Relaxed structures: MgPdGa

Films of MgPdGa with (100) faces were cut to different thicknesses. Each has the bulk's composition, and bare surfaces. Indices refer to the conventional cell of the ordered crystal (Pnma). The in-plane lattice was held at the bulk's, and all atoms relaxed.

MgPdGa (Pnma), relaxed in PBEsol:
{"group": "Pnma", "cell": {"a": 5.796, "b": 4.177, "c": 8.052}, "sites": [["Ga", "4c", 0.1493, 0.25, 0.4753], ["Mg", "4c", 0.0584, 0.25, 0.8445], ["Pd", "4c", 0.238, 0.75, 0.6679]]}

The (100) surface of MgPdGa (Pnma), 5.8 Å film, relaxed in r2SCAN:
12
Lattice="4.176 0 0 0 8.0795 0 0 0 18.1194" pbc="T T F"
Mg 1.044 5.515 6.618
Ga 1.044 0.325 7.134
Pd 1.044 2.9 7.629
Pd 3.132 6.922 7.667
Ga 3.132 4.347 8.081
Mg 3.132 1.468 8.585
Mg 1.044 6.611 9.534
Ga 1.044 3.732 10.038
Pd 1.044 1.157 10.453
Pd 3.132 5.179 10.49
Ga 3.132 7.755 10.986
Mg 3.132 2.565 11.502

The (100) surface of MgPdGa (Pnma), 5.8 Å film, relaxed in PBEsol:
12
Lattice="4.1773 0 0 0 8.0522 0 0 0 18.1194" pbc="T T F"
Mg 1.044 5.501 6.616
Ga 1.044 0.338 7.157
Pd 1.044 2.899 7.638
Pd 3.133 6.911 7.687
Ga 3.133 4.338 8.077
Mg 3.133 1.484 8.597
Mg 1.044 6.568 9.522
Ga 1.044 3.714 10.042
Pd 1.044 1.141 10.432
Pd 3.133 5.153 10.482
Ga 3.133 7.714 10.962
Mg 3.133 2.551 11.503

The (100) surface of MgPdGa (Pnma), 8.7 Å film, relaxed in r2SCAN:
18
Lattice="4.176 0 0 0 8.0795 0 0 0 21.0175" pbc="T T F"
Mg 1.044 5.381 6.598
Ga 1.044 0.25 7.06
Pd 3.132 6.842 7.561
Pd 1.044 2.756 7.66
Ga 3.132 4.279 8.079
Mg 3.132 1.343 8.669
Mg 1.044 6.673 9.416
Ga 1.044 3.716 9.957
Pd 1.044 1.18 10.525
Pd 3.132 5.22 10.492
Ga 3.132 7.755 11.061
Mg 3.132 2.633 11.601
Mg 1.044 5.383 12.349
Ga 1.044 0.24 12.939
Pd 3.132 6.795 13.357
Pd 1.044 2.802 13.457
Ga 3.132 4.289 13.957
Mg 3.132 1.341 14.419

The (100) surface of MgPdGa (Pnma), 8.7 Å film, relaxed in PBEsol:
18
Lattice="4.1773 0 0 0 8.0522 0 0 0 21.0175" pbc="T T F"
Mg 1.044 5.36 6.632
Ga 1.044 0.254 7.094
Pd 3.133 6.815 7.612
Pd 1.044 2.748 7.69
Ga 3.133 4.253 8.102
Mg 3.133 1.351 8.671
Mg 1.044 6.638 9.431
Ga 1.044 3.713 9.982
Pd 1.044 1.178 10.51
Pd 3.133 5.204 10.507
Ga 3.133 7.739 11.036
Mg 3.133 2.612 11.586
Mg 1.044 5.377 12.347
Ga 1.044 0.227 12.916
Pd 3.133 6.775 13.327
Pd 1.044 2.789 13.406
Ga 3.133 4.28 13.923
Mg 3.133 1.334 14.386

The (100) surface of MgPdGa (Pnma), 11.6 Å film, relaxed in r2SCAN:
24
Lattice="4.176 0 0 0 8.0795 0 0 0 23.9156" pbc="T T F"
Mg 1.044 5.419 6.513
Ga 1.044 0.29 6.956
Pd 3.132 6.876 7.471
Pd 1.044 2.778 7.598
Ga 3.132 4.312 7.979
Mg 3.132 1.365 8.655
Mg 1.044 6.813 9.365
Ga 1.044 3.804 9.861
Pd 3.132 5.321 10.376
Pd 1.044 1.31 10.553
Ga 3.132 7.828 11.059
Mg 3.132 2.757 11.651
Mg 1.044 5.322 12.265
Ga 1.044 0.252 12.857
Pd 3.132 6.769 13.363
Pd 1.044 2.758 13.54
Ga 3.132 4.276 14.055
Mg 3.132 1.267 14.55
Mg 1.044 6.715 15.26
Ga 1.044 3.768 15.937
Pd 3.132 5.301 16.317
Pd 1.044 1.204 16.445
Ga 3.132 7.789 16.96
Mg 3.132 2.661 17.403

The (100) surface of MgPdGa (Pnma), 11.6 Å film, relaxed in PBEsol:
24
Lattice="4.1773 0 0 0 8.0522 0 0 0 23.9156" pbc="T T F"
Mg 1.044 5.395 6.557
Ga 1.044 0.291 6.991
Pd 3.133 6.849 7.528
Pd 1.044 2.766 7.637
Ga 3.133 4.284 8.016
Mg 3.133 1.37 8.676
Mg 1.044 6.784 9.395
Ga 1.044 3.802 9.888
Pd 3.133 5.311 10.4
Pd 1.044 1.312 10.56
Ga 3.133 7.815 11.064
Mg 3.133 2.745 11.64
Mg 1.044 5.307 12.276
Ga 1.044 0.237 12.852
Pd 3.133 6.741 13.356
Pd 1.044 2.741 13.515
Ga 3.133 4.25 14.028
Mg 3.133 1.268 14.521
Mg 1.044 6.682 15.24
Ga 1.044 3.768 15.899
Pd 3.133 5.286 16.279
Pd 1.044 1.203 16.387
Ga 3.133 7.761 16.924
Mg 3.133 2.657 17.358
